Relaxed structures: Fm-3m Au(110) on P-3m1 La2O3(01-11)

5 cells of Au(110) on 2 of La2O3(01-11), with [001] along [2-1-10]; the film is strained by −4.2% and −4.6% in the plane and +7.5% along its normal. The learned potential PET-MAD placed the film on the substrate, for up to three pairs of terminations. DFT then relaxed up to 6 Å on each side of the interface, with the rest of the substrate held and the rest of the film rigid, and the same atoms of each slab alone.

The interface (Au40La28O42), relaxed in r2SCAN+rVV10:
110
Lattice="3.9241 0 0 0 13.9259 0 0 0 46.08" pbc="T T F"
O 1.96 5.966 6.806
O 3.922 12.929 6.806
La 3.919 4.836 7.391
La 1.957 11.799 7.391
O 1.967 2.831 7.816
O 0.005 9.794 7.816
La 3.922 1.047 7.95
La 1.96 8.01 7.95
O 0 6.905 8.596
O 1.962 13.868 8.596
O 0.001 4.345 9.664
O 1.963 11.308 9.664
La 1.962 3.181 10.287
La 3.924 10.145 10.287
O 3.923 1.306 10.496
O 1.961 8.269 10.496
La 0.001 6.434 10.878
La 1.963 13.397 10.878
O 1.964 5.313 11.52
O 0.002 12.276 11.52
O 1.962 2.653 12.614
O 0 9.616 12.614
La 0 1.525 13.281
La 1.962 8.488 13.281
O 0 6.634 13.543
O 1.962 13.597 13.543
La 1.962 4.781 13.804
La 0 11.744 13.804
O 0 3.653 14.471
O 1.962 10.616 14.471
O 0 0.994 15.58
O 1.962 7.957 15.58
La 0 6.83 16.247
La 1.962 13.793 16.247
O 1.962 4.976 16.509
O 0 11.939 16.509
La 0 3.122 16.77
La 1.962 10.085 16.77
O 1.962 1.995 17.437
O 0 8.957 17.437
O 0 6.298 18.546
O 1.962 13.261 18.546
La 1.962 5.171 19.214
La 0 12.134 19.214
O 0 3.317 19.475
O 1.962 10.28 19.475
La 1.962 1.463 19.736
La 0 8.426 19.736
O 0 0.336 20.403
O 1.962 7.299 20.403
O 1.947 4.589 21.502
O 0.01 11.557 21.5
La 3.904 3.483 22.216
La 1.978 10.45 22.201
O 1.881 1.656 22.591
O 0.079 8.612 22.56
La 1.956 6.74 22.712
La 3.923 13.701 22.731
O 3.921 5.587 23.369
O 1.957 12.538 23.383
O 3.782 3.022 24.541
O 2.109 9.973 24.514
O 3.83 0.095 25.17
La 1.836 1.876 25.192
O 2.019 7.062 25.17
La 0.126 8.823 25.162
La 3.708 5.181 25.652
La 2.203 12.094 25.661
O 1.796 4.037 26.317
O 0.191 10.906 26.336
Au 1.105 7.309 28.225
Au 1.126 10.12 28.238
Au 1.179 4.47 28.413
Au 1.127 1.701 28.454
Au 1.095 12.931 28.522
Au 3.042 8.718 29.71
Au 3.136 5.952 29.783
Au 3.127 3.13 29.93
Au 3.051 11.474 29.881
Au 3.069 0.358 29.968
Au 1.162 4.571 31.393
Au 1.127 7.335 31.38
Au 1.094 10.076 31.369
Au 1.132 1.766 31.526
Au 1.095 12.865 31.518
Au 3.08 8.707 32.944
Au 3.078 0.358 33.008
Au 3.096 3.181 33.011
Au 3.093 5.951 32.96
Au 3.069 11.465 33.001
Au 1.121 1.757 34.57
Au 1.121 4.542 34.57
Au 1.121 7.327 34.57
Au 1.121 10.112 34.57
Au 1.121 12.897 34.57
Au 3.084 0.364 36.134
Au 3.084 3.149 36.134
Au 3.084 5.935 36.134
Au 3.084 8.72 36.134
Au 3.084 11.505 36.134
Au 1.123 1.754 37.768
Au 1.123 4.539 37.768
Au 1.123 7.324 37.768
Au 1.123 10.11 37.768
Au 1.123 12.895 37.768
Au 3.087 0.361 39.235
Au 3.087 3.146 39.235
Au 3.087 5.931 39.235
Au 3.087 8.716 39.235
Au 3.087 11.501 39.235

The strained slab of Fm-3m Au(110) alone (Au40), relaxed in r2SCAN+rVV10:
40
Lattice="3.9241 0 0 0 13.9259 0 0 0 24" pbc="T T F"
Au 1.104 1.78 6.638
Au 1.104 4.566 6.638
Au 1.104 7.351 6.638
Au 1.104 10.136 6.638
Au 1.104 12.921 6.638
Au 3.066 0.388 8.089
Au 3.066 3.173 8.089
Au 3.066 5.958 8.089
Au 3.066 8.743 8.089
Au 3.066 11.528 8.089
Au 1.104 1.781 9.684
Au 1.104 4.566 9.684
Au 1.104 7.351 9.684
Au 1.104 10.136 9.684
Au 1.104 12.921 9.684
Au 3.066 0.388 11.209
Au 3.066 3.173 11.209
Au 3.066 5.959 11.209
Au 3.066 8.744 11.209
Au 3.066 11.529 11.209
Au 1.104 1.781 12.797
Au 1.104 4.566 12.797
Au 1.104 7.351 12.797
Au 1.104 10.136 12.797
Au 1.104 12.922 12.797
Au 3.066 0.389 14.36
Au 3.066 3.174 14.36
Au 3.066 5.959 14.36
Au 3.066 8.744 14.36
Au 3.066 11.53 14.36
Au 1.105 1.778 15.995
Au 1.105 4.564 15.995
Au 1.105 7.349 15.995
Au 1.105 10.134 15.995
Au 1.105 12.919 15.995
Au 3.07 0.385 17.461
Au 3.07 3.17 17.461
Au 3.07 5.955 17.461
Au 3.07 8.741 17.461
Au 3.07 11.526 17.461
